Relaxed structures from a DFT study of Al in place of Hf paired with a vacancy of O at the 180° domain wall on (100) in polar orthorhombic (Pca21) HfO2

They can include metastable forms and reference structures, such as a clean host or a free molecule. Learned potentials proposed many of the starting structures, and made any amorphous part.

The defect with the wall at one place (AlHf63O127, charge +1), relaxed in r2SCAN+rVV10:
191
Lattice="5.0433 5.0175 0 -5.0433 5.0175 0 -0.0796 -0.0986 41.7542" pbc="T T T"
Hf 0.047 4.889 0.172
Hf 0.048 9.906 0.172
O -2.841 5.744 0.604
O 2.201 5.745 0.604
O -1.281 3.377 1.249
O -1.281 8.394 1.25
O 1.239 3.56 1.356
O 1.239 8.577 1.356
O -0.514 0.76 1.94
O -0.514 5.778 1.941
Hf -2.443 4.859 2.438
Hf 2.6 4.859 2.438
Hf 0.035 2.534 2.78
Hf 0.035 7.552 2.78
O -3.115 6.598 3.243
O 1.929 6.598 3.243
O -1.198 3.918 3.849
O 3.845 3.918 3.849
O -3.727 3.9 3.978
O 1.317 3.9 3.978
O -0.619 1.561 4.531
O -0.619 6.579 4.531
Hf -2.461 2.543 5.042
Hf -2.461 7.561 5.042
Hf 0.067 4.868 5.39
Hf 0.067 9.886 5.39
O -3.133 5.847 5.889
O 1.91 5.847 5.889
O -1.194 3.5 6.447
O -1.194 8.517 6.447
O 1.329 3.503 6.598
O 1.329 8.521 6.598
O -0.604 0.834 7.155
O -0.604 5.852 7.155
Hf -2.448 4.878 7.656
Hf 2.595 4.878 7.656
Hf 0.077 2.547 8.003
Hf 0.077 7.564 8.003
O -3.116 6.596 8.512
O 1.927 6.596 8.512
O -1.181 3.922 9.063
O 3.862 3.922 9.063
O -3.704 3.928 9.207
O 1.339 3.928 9.207
O -0.582 1.587 9.794
O -0.582 6.605 9.794
Hf -2.435 2.561 10.27
Hf -2.436 7.578 10.269
Hf -4.947 4.883 10.614
Hf 0.096 4.883 10.613
O -3.078 5.838 11.109
O 1.965 5.838 11.109
O -1.18 3.542 11.687
O -1.18 8.559 11.687
O 1.341 3.494 11.796
O 1.341 8.512 11.796
O -0.476 0.804 12.466
O -0.476 5.822 12.465
Hf -2.433 4.909 12.873
Hf 2.611 4.909 12.874
Hf 0.121 2.585 13.208
Hf 0.12 7.603 13.207
O -2.79 6.753 13.614
O 2.252 6.752 13.614
O -1.265 3.819 14.361
O 3.778 3.82 14.363
O -3.787 4.152 14.354
O 1.256 4.152 14.354
O 0.272 1.743 15.105
O 0.27 6.761 15.104
Hf -2.662 2.599 15.477
Hf 2.382 2.597 15.477
Hf -0.098 4.917 15.81
Hf 4.947 4.916 15.812
O -2.049 5.843 16.256
O 2.995 5.847 16.259
O 1.173 3.522 16.916
O 1.172 8.538 16.917
O -1.353 3.561 17.036
O -1.351 8.581 17.039
O 0.548 0.846 17.608
O 0.55 5.863 17.609
Hf -2.624 4.92 18.073
Hf 2.42 4.922 18.069
Hf -0.091 2.592 18.413
Hf -0.091 7.605 18.421
O -1.946 6.638 18.931
O 3.112 6.625 18.947
O -3.868 3.962 19.502
O 1.179 3.962 19.505
O -1.343 3.966 19.659
O 3.692 3.961 19.669
O 0.603 1.623 20.2
O 0.608 6.63 20.204
Hf -2.601 2.595 20.692
Hf 2.431 2.601 20.684
Hf -0.054 4.908 21.034
Hf -0.078 9.945 21.025
O -1.868 5.936 21.566
O 3.143 5.932 21.625
O 1.203 3.564 22.132
O 1.193 8.594 22.102
O -1.328 3.544 22.277
O -1.334 8.603 22.305
O 0.644 0.901 22.777
O 0.634 5.918 22.818
Hf 2.458 4.938 23.34
Hf -2.562 4.98 23.256
Hf -0.082 7.625 23.637
Hf -0.047 2.555 23.681
O -1.896 6.7 24.197
O 3.168 6.597 24.334
O 1.217 3.918 24.742
O -3.822 3.982 24.673
O -1.33 4.028 24.822
O 3.819 4.062 25.038
O 0.633 1.496 25.394
O 0.675 6.581 25.368
Hf -2.691 2.756 25.809
Hf 2.448 2.619 25.955
Al -4.903 4.891 26.108
Hf -0.093 4.927 26.248
O -1.85 5.932 26.829
O 1.022 8.612 27.173
O 1.061 3.521 27.336
O -1.477 3.447 27.401
O 3.537 3.714 27.521
O 0.445 0.824 27.826
O 0.728 5.957 27.907
Hf -2.761 4.859 28.485
Hf 2.258 4.76 28.708
Hf -0.196 2.448 28.821
Hf -0.237 7.567 28.785
O 3.056 6.509 29.265
O -2.051 6.562 29.337
O 1.029 8.87 29.833
O 1.021 3.821 29.957
O -1.488 3.87 30.025
O 3.57 3.821 30.14
O 0.51 1.461 30.546
O 0.503 6.496 30.516
Hf 2.305 7.518 31.097
Hf 2.314 2.462 31.181
Hf -0.217 4.827 31.485
Hf 4.837 4.826 31.49
O 2.999 5.812 31.935
O -2.029 5.791 31.973
O 1.051 3.449 32.523
O 1.061 8.467 32.481
O -1.466 3.449 32.663
O -1.467 8.483 32.707
O 0.494 0.796 33.202
O 0.486 5.817 33.193
Hf -2.718 4.813 33.762
Hf 2.318 4.832 33.758
Hf -0.202 2.495 34.101
Hf -0.206 7.508 34.105
O -2.035 6.528 34.585
O 3.008 6.538 34.58
O -3.983 3.865 35.123
O 1.062 3.874 35.131
O -1.456 3.868 35.289
O 3.585 3.867 35.3
O 0.488 1.519 35.835
O 0.49 6.534 35.837
Hf 2.325 2.506 36.374
Hf 2.326 7.521 36.374
Hf -0.193 4.833 36.723
Hf 4.848 4.834 36.721
O -2.033 5.81 37.204
O 3.009 5.81 37.203
O 1.071 3.47 37.756
O 1.071 8.489 37.751
O -1.456 3.456 37.889
O -1.456 8.475 37.893
O 0.459 0.777 38.488
O 0.46 5.795 38.487
Hf -2.689 4.836 38.984
Hf 2.355 4.835 38.987
Hf -0.216 2.512 39.326
Hf -0.216 7.529 39.326
O -2.149 6.615 39.794
O 2.895 6.615 39.794
O -3.893 3.807 40.379
O 1.151 3.807 40.381
O -1.371 3.998 40.485
O 3.672 3.998 40.487
O 0.173 1.622 41.132
O 0.172 6.639 41.132
Hf 2.34 2.479 41.594
Hf 2.34 7.497 41.593

The defect with the wall at one place (AlHf63O127, charge +1), relaxed in r2SCAN+rVV10:
191
Lattice="5.0433 5.0175 0 -5.0433 5.0175 0 -0.0796 -0.0986 41.7542" pbc="T T T"
Hf -4.959 4.936 0.165
Hf 0.084 4.936 0.166
O -2.805 5.788 0.616
O 2.239 5.788 0.616
O -1.258 3.417 1.264
O -1.258 8.434 1.264
O 1.263 3.604 1.372
O 1.263 8.622 1.372
O -0.488 0.798 1.954
O -0.488 5.816 1.954
Hf -2.423 4.903 2.431
Hf 2.621 4.903 2.432
Hf 0.048 2.578 2.772
Hf 0.047 7.597 2.772
O -3.105 6.637 3.257
O 1.938 6.636 3.258
O -1.193 3.956 3.861
O 3.851 3.956 3.861
O -3.722 3.943 3.997
O 1.322 3.944 3.996
O -0.621 1.604 4.542
O -0.621 6.621 4.542
Hf -2.463 2.58 5.034
Hf 2.58 2.579 5.035
Hf 0.055 4.905 5.381
Hf 0.057 9.924 5.384
O -3.151 5.894 5.907
O 1.885 5.9 5.909
O -1.214 3.546 6.46
O -1.212 8.563 6.457
O 1.309 3.547 6.62
O 1.312 8.564 6.626
O -0.64 0.882 7.159
O -0.638 5.893 7.161
Hf 2.566 4.928 7.648
Hf -2.473 4.925 7.656
Hf 0.036 2.594 7.996
Hf 0.043 7.6 7.996
O -3.178 6.625 8.534
O 1.872 6.619 8.552
O -1.223 3.96 9.079
O 3.819 3.956 9.062
O -3.744 3.958 9.249
O 1.298 3.976 9.243
O -0.666 1.609 9.776
O -0.663 6.629 9.78
Hf -2.483 2.596 10.283
Hf 2.553 2.604 10.257
Hf 0.03 4.929 10.629
Hf 0.015 9.933 10.594
O -3.213 5.926 11.147
O 1.836 5.949 11.217
O -1.233 3.578 11.703
O -1.238 8.591 11.671
O 1.297 3.558 11.85
O 1.29 8.572 11.888
O -0.678 0.889 12.376
O -0.68 5.932 12.412
Hf -2.53 4.994 12.848
Hf 2.546 4.914 12.899
Hf 0.053 2.541 13.227
Hf -0.002 7.654 13.257
O -3.156 6.682 13.766
O 1.829 6.586 13.979
O 3.754 3.903 14.25
O -1.298 3.954 14.297
O 1.25 4.016 14.461
O -3.827 4.124 14.497
O -0.6 1.575 14.989
O -0.616 6.625 15.033
Hf -2.491 2.769 15.422
Hf 2.633 2.687 15.519
Hf -0.084 4.852 15.785
Al -4.692 5.254 15.815
O -3.109 5.965 16.384
O -1.171 3.457 16.885
O 1.393 3.897 16.998
O 1.338 8.547 16.978
O -1.244 8.341 17.079
O -0.541 0.767 17.428
O -0.547 5.792 17.576
Hf -2.423 4.847 18.117
Hf 2.832 4.777 18.25
Hf 0.156 2.51 18.416
Hf 0.121 7.511 18.412
O 2.005 6.554 18.734
O -3.089 6.565 18.944
O -1.109 3.861 19.462
O -3.635 3.862 19.63
O -1.081 8.873 19.606
O 1.415 3.833 19.665
O -0.576 1.473 20.076
O -0.543 6.52 20.177
Hf -2.377 2.504 20.681
Hf -2.379 7.501 20.763
Hf -4.891 4.821 21.103
Hf 0.143 4.825 21.051
O 2.003 5.795 21.488
O -3.065 5.792 21.551
O -1.129 3.44 22.068
O -1.12 8.464 22.14
O 1.397 8.466 22.239
O 1.396 3.463 22.261
O -0.537 0.798 22.797
O -0.521 5.786 22.816
Hf -2.38 4.816 23.342
Hf 2.654 4.828 23.34
Hf 0.145 2.503 23.688
Hf 0.139 7.512 23.689
O -3.031 6.564 24.137
O 2.013 6.571 24.131
O -1.135 3.851 24.715
O -1.139 8.882 24.724
O -3.662 3.893 24.833
O 1.382 3.895 24.839
O -0.444 1.57 25.487
O -0.447 6.589 25.491
Hf -2.4 2.497 25.948
Hf -2.401 7.518 25.949
Hf -4.879 4.816 26.279
Hf 0.164 4.818 26.282
O -2.775 5.675 26.648
O 2.265 5.675 26.648
O 1.279 3.264 27.398
O -1.243 3.598 27.387
O 1.279 8.281 27.396
O -1.243 8.616 27.391
O 0.279 0.667 28.135
O 0.279 5.684 28.137
Hf -2.637 4.831 28.553
Hf 2.407 4.83 28.554
Hf -0.086 2.507 28.885
Hf -0.086 7.526 28.885
O -2.044 6.612 29.288
O 3 6.612 29.288
O -3.869 3.924 29.955
O 1.175 3.924 29.956
O -1.347 3.874 30.063
O 3.696 3.874 30.065
O 0.548 1.577 30.644
O 0.548 6.595 30.644
Hf -2.631 2.536 31.146
Hf 2.413 2.536 31.147
Hf -0.104 4.858 31.49
Hf -0.104 9.876 31.49
O -1.962 5.827 31.959
O 3.082 5.828 31.959
O 1.157 3.487 32.545
O 1.157 8.505 32.545
O -1.367 3.496 32.688
O -1.367 8.513 32.688
O 0.564 0.822 33.241
O 0.564 5.839 33.241
Hf -2.633 4.867 33.757
Hf 2.41 4.867 33.757
Hf -0.114 2.536 34.104
Hf -0.114 7.553 34.104
O -1.961 6.584 34.598
O 3.082 6.584 34.598
O -3.898 3.915 35.153
O 1.145 3.915 35.153
O -1.376 3.914 35.304
O 3.667 3.914 35.304
O 0.559 1.568 35.865
O 0.559 6.585 35.865
Hf -2.645 2.55 36.369
Hf 2.398 2.55 36.369
Hf -0.123 4.876 36.718
Hf -0.123 9.894 36.718
O -1.968 5.853 37.222
O 3.075 5.853 37.222
O 1.136 3.514 37.773
O 1.136 8.531 37.773
O -1.393 3.5 37.902
O -1.393 8.517 37.902
O 0.518 0.819 38.511
O 0.518 5.836 38.511
Hf -2.634 4.879 38.979
Hf 2.409 4.879 38.979
Hf -0.161 2.555 39.321
Hf -0.161 7.573 39.321
O -2.095 6.658 39.812
O 2.948 6.658 39.812
O -3.85 3.856 40.394
O 1.194 3.856 40.394
O -1.329 4.04 40.501
O 3.714 4.04 40.501
O 0.224 1.672 41.149
O 0.224 6.69 41.149
Hf -2.669 2.523 41.586
Hf 2.374 2.523 41.586

The defect with the wall at one place (AlHf63O127, charge +1), relaxed in r2SCAN+rVV10:
191
Lattice="5.0433 5.0175 0 -5.0433 5.0175 0 -0.0796 -0.0986 41.7542" pbc="T T T"
Hf 0.074 4.907 0.171
Hf 0.074 9.924 0.171
O -2.81 5.762 0.615
O 2.233 5.762 0.615
O -1.256 3.391 1.261
O -1.256 8.409 1.261
O 1.264 3.578 1.367
O 1.264 8.595 1.367
O -0.485 0.774 1.952
O -0.485 5.792 1.952
Hf -2.416 4.875 2.438
Hf 2.627 4.875 2.438
Hf 0.06 2.551 2.78
Hf 0.06 7.568 2.78
O -3.088 6.612 3.256
O 1.955 6.612 3.256
O -1.173 3.932 3.859
O 3.87 3.932 3.859
O -3.701 3.917 3.988
O 1.342 3.917 3.988
O -0.593 1.577 4.544
O -0.593 6.595 4.544
Hf -2.436 2.556 5.041
Hf -2.436 7.574 5.041
Hf 0.091 4.882 5.389
Hf 0.091 9.899 5.389
O -3.109 5.862 5.901
O 1.934 5.862 5.902
O -1.17 3.515 6.457
O -1.17 8.533 6.458
O 1.353 3.516 6.608
O 1.353 8.534 6.608
O -0.58 0.847 7.168
O -0.58 5.864 7.168
Hf -2.424 4.893 7.655
Hf 2.619 4.893 7.656
Hf 0.1 2.561 8.002
Hf 0.1 7.579 8.002
O -3.094 6.609 8.525
O 1.949 6.608 8.525
O -1.159 3.934 9.073
O 3.884 3.934 9.074
O -3.681 3.942 9.215
O 1.361 3.943 9.216
O -0.559 1.601 9.808
O -0.559 6.62 9.806
Hf -2.414 2.573 10.268
Hf -2.414 7.59 10.269
Hf -4.925 4.893 10.612
Hf 0.116 4.895 10.613
O -3.056 5.85 11.119
O 1.986 5.852 11.122
O -1.161 3.558 11.696
O -1.159 8.571 11.701
O 1.36 3.506 11.806
O 1.364 8.521 11.808
O -0.452 0.811 12.474
O -0.454 5.837 12.478
Hf -2.413 4.925 12.876
Hf 2.634 4.921 12.868
Hf 0.127 2.598 13.202
Hf 0.145 7.614 13.213
O -2.778 6.766 13.629
O 2.303 6.763 13.631
O -1.243 3.847 14.372
O 3.794 3.828 14.382
O -3.767 4.169 14.364
O 1.28 4.167 14.365
O 0.276 1.763 15.108
O 0.315 6.77 15.113
Hf -2.635 2.616 15.485
Hf 2.385 2.625 15.474
Hf -0.061 4.923 15.816
Hf 4.96 4.933 15.808
O -2 5.879 16.255
O 3.013 5.875 16.321
O 1.196 3.538 16.942
O 1.192 8.565 16.919
O -1.332 3.559 17.041
O -1.339 8.615 17.067
O 0.588 0.868 17.577
O 0.569 5.885 17.622
Hf -2.581 4.977 18.025
Hf 2.436 4.933 18.108
Hf -0.094 7.633 18.413
Hf -0.06 2.56 18.454
O -1.932 6.713 18.943
O 3.131 6.611 19.07
O 1.206 3.926 19.528
O -3.829 3.996 19.465
O -1.338 4.027 19.59
O 3.807 4.061 19.803
O 0.654 6.593 20.147
O 0.6 1.508 20.177
Hf -2.699 2.757 20.58
Hf 2.436 2.621 20.724
Al -4.915 4.888 20.888
Hf -0.1 4.926 21.019
O -1.863 5.933 21.589
O 1.022 8.608 21.955
O 1.061 3.521 22.112
O -1.477 3.452 22.169
O 3.54 3.727 22.284
O 0.447 0.823 22.604
O 0.72 5.954 22.681
Hf -2.759 4.863 23.256
Hf 2.257 4.764 23.478
Hf -0.195 2.451 23.592
Hf -0.233 7.575 23.555
O 3.055 6.515 24.032
O -2.049 6.569 24.102
O 1.032 8.876 24.608
O 1.024 3.825 24.729
O -1.485 3.874 24.795
O 3.572 3.826 24.909
O 0.512 1.466 25.317
O 0.506 6.502 25.287
Hf 2.308 7.521 25.868
Hf 2.317 2.466 25.95
Hf -0.213 4.831 26.254
Hf 4.841 4.829 26.26
O -2.024 5.795 26.742
O 3.004 5.817 26.705
O 1.055 3.453 27.292
O 1.065 8.47 27.252
O -1.462 3.455 27.436
O -1.463 8.488 27.478
O 0.502 0.8 27.969
O 0.493 5.821 27.96
Hf -2.713 4.816 28.533
Hf 2.322 4.835 28.529
Hf -0.194 2.498 28.87
Hf -0.198 7.511 28.874
O -2.024 6.528 29.356
O 3.018 6.537 29.351
O -3.977 3.869 29.892
O 1.068 3.877 29.901
O -1.451 3.865 30.066
O 3.59 3.865 30.077
O 0.502 1.518 30.595
O 0.505 6.533 30.596
Hf 2.334 2.505 31.147
Hf 2.335 7.521 31.147
Hf -0.186 4.837 31.491
Hf 4.855 4.839 31.489
O -2.016 5.818 31.977
O 3.026 5.819 31.977
O 1.079 3.469 32.523
O 1.078 8.488 32.518
O -1.443 3.471 32.687
O -1.443 8.49 32.691
O 0.507 0.807 33.222
O 0.508 5.825 33.221
Hf -2.698 4.844 33.761
Hf 2.346 4.843 33.764
Hf -0.178 2.51 34.106
Hf -0.179 7.528 34.105
O -2.014 6.554 34.598
O 3.03 6.554 34.597
O -3.957 3.885 35.141
O 1.086 3.885 35.143
O -1.433 3.888 35.302
O 3.611 3.888 35.304
O 0.512 1.538 35.852
O 0.512 6.555 35.852
Hf 2.35 2.522 36.376
Hf 2.35 7.54 36.375
Hf -0.168 4.85 36.723
Hf 4.875 4.85 36.723
O -2.008 5.828 37.217
O 3.035 5.828 37.216
O 1.097 3.489 37.767
O 1.097 8.506 37.767
O -1.43 3.473 37.901
O -1.43 8.491 37.901
O 0.486 0.794 38.501
O 0.486 5.811 38.501
Hf -2.663 4.853 38.985
Hf 2.38 4.854 38.985
Hf -0.188 2.529 39.327
Hf -0.188 7.547 39.327
O -2.119 6.631 39.806
O 2.924 6.631 39.806
O -3.867 3.826 40.391
O 1.176 3.826 40.391
O -1.347 4.014 40.498
O 3.697 4.014 40.498
O 0.205 1.641 41.143
O 0.205 6.658 41.143
Hf -2.677 2.497 41.593
Hf 2.366 2.497 41.593

The defect with the wall at one place (AlHf63O127, charge +1), relaxed in r2SCAN+rVV10:
191
Lattice="5.0433 5.0175 0 -5.0433 5.0175 0 -0.0796 -0.0986 41.7542" pbc="T T T"
Hf 0.08 4.9 0.169
Hf 0.08 9.917 0.169
O -2.811 5.751 0.613
O 2.232 5.751 0.613
O -1.255 3.377 1.257
O -1.255 8.395 1.257
O 1.264 3.565 1.365
O 1.264 8.583 1.365
O -0.488 0.76 1.948
O -0.488 5.777 1.948
Hf -2.417 4.858 2.435
Hf 2.627 4.858 2.435
Hf 0.058 2.535 2.776
Hf 0.057 7.553 2.776
O -3.095 6.592 3.251
O 1.949 6.592 3.251
O -1.178 3.911 3.855
O 3.865 3.911 3.855
O -3.705 3.895 3.987
O 1.338 3.895 3.987
O -0.601 1.554 4.537
O -0.601 6.572 4.537
Hf -2.443 2.53 5.038
Hf -2.443 7.548 5.038
Hf 0.081 4.858 5.386
Hf 0.081 9.876 5.386
O -3.122 5.839 5.9
O 1.921 5.839 5.9
O -1.181 3.488 6.453
O -1.181 8.505 6.452
O 1.342 3.491 6.61
O 1.342 8.509 6.61
O -0.601 0.82 7.156
O -0.601 5.838 7.156
Hf -2.437 4.862 7.653
Hf 2.606 4.862 7.654
Hf 0.082 2.53 7.998
Hf 0.082 7.548 7.997
O -3.124 6.566 8.528
O 1.919 6.566 8.528
O -1.177 3.899 9.068
O 3.866 3.898 9.067
O -3.698 3.901 9.229
O 1.346 3.902 9.229
O -0.6 1.551 9.777
O -0.6 6.569 9.777
Hf -2.436 2.53 10.268
Hf -2.435 7.546 10.269
Hf 0.086 4.86 10.611
Hf 0.089 9.877 10.612
O -3.119 5.841 11.149
O 1.92 5.846 11.153
O -1.175 3.495 11.687
O -1.172 8.513 11.685
O 1.348 3.488 11.844
O 1.35 8.503 11.848
O -0.596 0.825 12.4
O -0.594 5.838 12.402
Hf -2.429 4.863 12.883
Hf 2.614 4.865 12.876
Hf 0.083 2.536 13.227
Hf 0.091 7.543 13.231
O -3.121 6.574 13.764
O 1.925 6.558 13.789
O -1.167 3.899 14.316
O 3.876 3.895 14.304
O -3.679 3.912 14.443
O 1.364 3.925 14.446
O -0.575 1.573 15.038
O -0.565 6.591 15.047
Hf -2.449 2.539 15.506
Hf -2.449 7.567 15.48
Hf 0.121 4.848 15.846
Hf -4.928 4.862 15.818
O -3.018 5.806 16.337
O 2.028 5.821 16.445
O -1.236 3.552 16.937
O -1.242 8.594 16.917
O 1.291 3.39 17.059
O 1.294 8.416 17.066
O -0.313 0.738 17.64
O -0.364 5.782 17.643
Hf 2.672 4.882 18.136
Hf -2.372 4.971 18.053
Hf -0.097 7.626 18.428
Hf -0.031 2.539 18.481
O -2.181 6.847 18.918
O 2.959 6.635 19.138
O -3.696 4.169 19.534
O -1.214 3.949 19.596
O 1.321 4.099 19.586
O 3.928 4.008 19.777
O 0.559 6.694 20.134
O 0.526 1.585 20.207
Hf -2.696 2.81 20.611
Hf 2.442 2.674 20.746
Al -4.858 4.928 20.899
Hf -0.049 4.96 21.021
O -1.846 5.957 21.555
O 1.029 8.634 21.996
O 1.085 3.552 22.143
O -1.446 3.51 22.186
O 3.574 3.816 22.26
O 0.516 0.868 22.615
O 0.791 6.014 22.647
Hf -2.716 4.91 23.262
Hf 2.294 4.815 23.482
Hf -0.154 2.494 23.598
Hf -0.185 7.631 23.552
O 3.1 6.558 24.039
O -1.997 6.618 24.086
O -3.966 3.901 24.62
O 1.067 3.866 24.736
O -1.442 3.913 24.805
O 3.617 3.866 24.901
O 0.559 1.504 25.32
O 0.552 6.534 25.268
Hf 2.361 2.505 25.947
Hf 2.351 7.558 25.87
Hf -0.171 4.867 26.254
Hf 4.884 4.866 26.261
O -1.986 5.831 26.739
O 3.044 5.85 26.706
O 1.095 3.483 27.293
O 1.103 8.5 27.254
O -1.423 3.489 27.438
O -1.424 8.52 27.475
O 0.539 0.829 27.972
O 0.533 5.855 27.958
Hf -2.678 4.845 28.533
Hf 2.358 4.862 28.528
Hf -0.16 2.527 28.87
Hf -0.164 7.54 28.875
O -1.99 6.555 29.355
O 3.052 6.565 29.351
O -3.943 3.895 29.892
O 1.101 3.904 29.9
O -1.419 3.891 30.066
O 3.622 3.89 30.075
O 0.532 1.542 30.596
O 0.534 6.557 30.595
Hf 2.364 2.527 31.147
Hf 2.365 7.542 31.146
Hf -0.158 4.86 31.49
Hf 4.883 4.862 31.488
O -1.99 5.837 31.977
O 3.052 5.837 31.976
O 1.104 3.486 32.521
O 1.104 8.505 32.516
O -1.417 3.489 32.685
O -1.417 8.508 32.688
O 0.532 0.823 33.222
O 0.533 5.841 33.221
Hf -2.676 4.857 33.761
Hf 2.368 4.856 33.763
Hf -0.157 2.525 34.105
Hf -0.158 7.542 34.104
O -1.992 6.566 34.596
O 3.051 6.567 34.596
O -3.937 3.896 35.14
O 1.107 3.896 35.141
O -1.414 3.899 35.3
O 3.629 3.898 35.302
O 0.529 1.546 35.851
O 0.528 6.564 35.85
Hf -2.676 2.529 36.373
Hf 2.368 2.529 36.374
Hf -0.152 4.857 36.721
Hf 4.891 4.858 36.721
O -1.994 5.832 37.215
O 3.049 5.832 37.215
O 1.11 3.491 37.765
O 1.11 8.509 37.764
O -1.417 3.476 37.898
O -1.417 8.494 37.898
O 0.499 0.795 38.5
O 0.499 5.813 38.5
Hf -2.652 4.851 38.983
Hf 2.391 4.851 38.983
Hf -0.179 2.529 39.324
Hf -0.179 7.546 39.324
O -2.109 6.628 39.804
O 2.934 6.628 39.804
O -3.859 3.82 40.388
O 1.184 3.82 40.388
O -1.339 4.011 40.495
O 3.704 4.011 40.495
O 0.213 1.635 41.14
O 0.213 6.652 41.14
Hf -2.675 2.486 41.591
Hf 2.368 2.486 41.591

The defect with the wall at one place (AlHf63O127, charge +1), relaxed in r2SCAN+rVV10:
191
Lattice="5.0433 5.0175 0 -5.0433 5.0175 0 -0.0796 -0.0986 41.7542" pbc="T T T"
Hf -4.952 4.927 0.16
Hf 0.091 4.927 0.16
O -2.799 5.78 0.607
O 2.244 5.78 0.607
O -1.25 3.41 1.254
O -1.25 8.428 1.254
O 1.271 3.595 1.362
O 1.271 8.613 1.362
O -0.482 0.792 1.944
O -0.481 5.81 1.944
Hf -2.417 4.896 2.427
Hf 2.627 4.896 2.427
Hf 0.054 2.572 2.769
Hf 0.054 7.589 2.769
O -3.098 6.63 3.249
O 1.945 6.63 3.249
O -1.187 3.95 3.853
O 3.857 3.95 3.853
O -3.716 3.937 3.989
O 1.327 3.936 3.989
O -0.615 1.598 4.535
O -0.615 6.615 4.535
Hf -2.458 2.575 5.033
Hf 2.586 2.575 5.033
Hf 0.062 4.901 5.382
Hf 0.062 9.919 5.382
O -3.147 5.89 5.901
O 1.896 5.89 5.9
O -1.208 3.541 6.454
O -1.208 8.558 6.453
O 1.316 3.542 6.617
O 1.315 8.559 6.617
O -0.632 0.874 7.156
O -0.632 5.891 7.156
Hf -2.47 4.92 7.653
Hf 2.573 4.92 7.652
Hf 0.044 2.586 7.997
Hf 0.044 7.604 7.997
O -3.166 6.62 8.534
O 1.879 6.621 8.532
O -1.22 3.956 9.07
O 3.824 3.956 9.069
O -3.743 3.96 9.241
O 1.299 3.961 9.24
O -0.652 1.613 9.78
O -0.651 6.628 9.78
Hf -2.484 2.59 10.271
Hf 2.559 2.591 10.271
Hf 0.032 4.922 10.615
Hf 0.033 9.942 10.614
O -3.183 5.915 11.162
O 1.857 5.914 11.158
O -1.236 3.568 11.692
O -1.234 8.587 11.685
O 1.287 3.554 11.865
O 1.287 8.577 11.865
O -0.662 0.898 12.409
O -0.665 5.916 12.411
Hf -2.499 4.939 12.891
Hf 2.543 4.94 12.89
Hf 0.016 2.609 13.238
Hf 0.021 7.627 13.229
O -3.202 6.627 13.804
O 1.855 6.644 13.783
O -1.248 3.97 14.31
O 3.799 3.966 14.294
O -3.767 3.984 14.489
O 1.265 3.99 14.476
O -0.676 1.637 15.065
O -0.668 6.652 15.056
Hf -2.516 2.601 15.514
Hf 2.543 2.614 15.507
Hf 0.005 4.946 15.849
Hf -5.015 4.942 15.857
O 1.806 5.923 16.407
O -3.199 5.956 16.482
O -1.26 3.613 16.922
O -1.24 8.632 16.888
O 1.285 3.567 17.043
O 1.285 8.608 17.078
O -0.599 0.865 17.756
O -0.747 5.894 17.815
Hf -2.602 4.93 18.215
Hf 2.584 4.937 18.151
Hf 0.035 2.68 18.338
Hf 0.117 7.597 18.454
O 2.109 6.787 18.811
O -3.367 6.641 19.146
O -1.337 8.67 19.487
O -1.313 3.663 19.611
O 1.197 4.124 19.575
O -3.927 4.169 19.751
O 0.248 6.722 20.348
Hf 2.522 2.587 20.738
Hf 2.322 7.484 20.744
Hf -0.104 4.866 21.033
O 3.402 5.835 21.17
Al -0.08 9.679 21.218
O -1.958 5.802 21.425
O 1.213 3.416 22.046
O -1.325 3.52 22.23
O 1.18 8.438 22.172
O -1.258 8.586 22.197
O 0.623 0.804 22.507
O 0.737 5.811 22.709
Hf -2.623 4.832 23.246
Hf 2.477 4.806 23.297
Hf -0.059 2.459 23.565
Hf -0.031 7.505 23.646
O 3.16 6.522 24.041
O -1.889 6.548 24.053
O 1.215 3.859 24.623
O -3.843 3.889 24.683
O -1.308 3.837 24.813
O 3.73 3.85 24.823
O 0.644 1.482 25.273
O 0.656 6.516 25.334
Hf -2.568 2.515 25.893
Hf 2.458 2.49 25.879
Hf -0.065 4.821 26.221
Hf -0.055 9.846 26.243
O -1.894 5.807 26.703
O 3.158 5.819 26.706
O 1.195 3.453 27.243
O 1.203 8.467 27.271
O -1.323 3.471 27.435
O -1.326 8.486 27.43
O 0.636 0.811 27.946
O 0.619 5.812 27.957
Hf -2.584 4.835 28.511
Hf 2.452 4.837 28.5
Hf -0.071 7.515 28.849
Hf -0.071 2.5 28.852
O -1.906 6.544 29.34
O 3.138 6.542 29.338
O -3.858 3.884 29.88
O 1.186 3.879 29.873
O 3.707 3.874 30.05
O -1.335 3.873 30.052
O 0.614 1.525 30.581
O 0.615 6.544 30.584
Hf -2.604 2.518 31.127
Hf 2.441 2.519 31.125
Hf -0.087 4.851 31.469
Hf -0.087 9.866 31.468
O -1.919 5.829 31.963
O 3.124 5.829 31.964
O 1.172 3.482 32.501
O 1.172 8.498 32.503
O -1.351 3.485 32.672
O -1.351 8.502 32.672
O 0.594 0.82 33.209
O 0.594 5.838 33.211
Hf -2.615 4.856 33.743
Hf 2.428 4.856 33.743
Hf -0.101 2.521 34.087
Hf -0.1 7.539 34.087
O -1.939 6.568 34.587
O 3.104 6.568 34.587
O -3.886 3.899 35.126
O 1.157 3.899 35.125
O -1.363 3.901 35.289
O 3.68 3.901 35.289
O 0.577 1.551 35.843
O 0.577 6.569 35.843
Hf -2.633 2.54 36.358
Hf 2.41 2.54 36.358
Hf -0.113 4.866 36.706
Hf -0.113 9.884 36.706
O -1.955 5.844 37.208
O 3.088 5.844 37.209
O 1.146 3.505 37.754
O 1.146 8.522 37.754
O -1.384 3.49 37.889
O -1.384 8.508 37.889
O 0.528 0.811 38.494
O 0.528 5.828 38.494
Hf -2.624 4.87 38.97
Hf 2.419 4.87 38.97
Hf -0.153 2.545 39.312
Hf -0.153 7.563 39.312
O -2.088 6.649 39.8
O 2.955 6.649 39.8
O -3.841 3.846 40.381
O 1.202 3.846 40.381
O -1.321 4.031 40.489
O 3.723 4.031 40.489
O 0.23 1.662 41.136
O 0.23 6.68 41.136
Hf -2.662 2.515 41.579
Hf 2.382 2.515 41.579
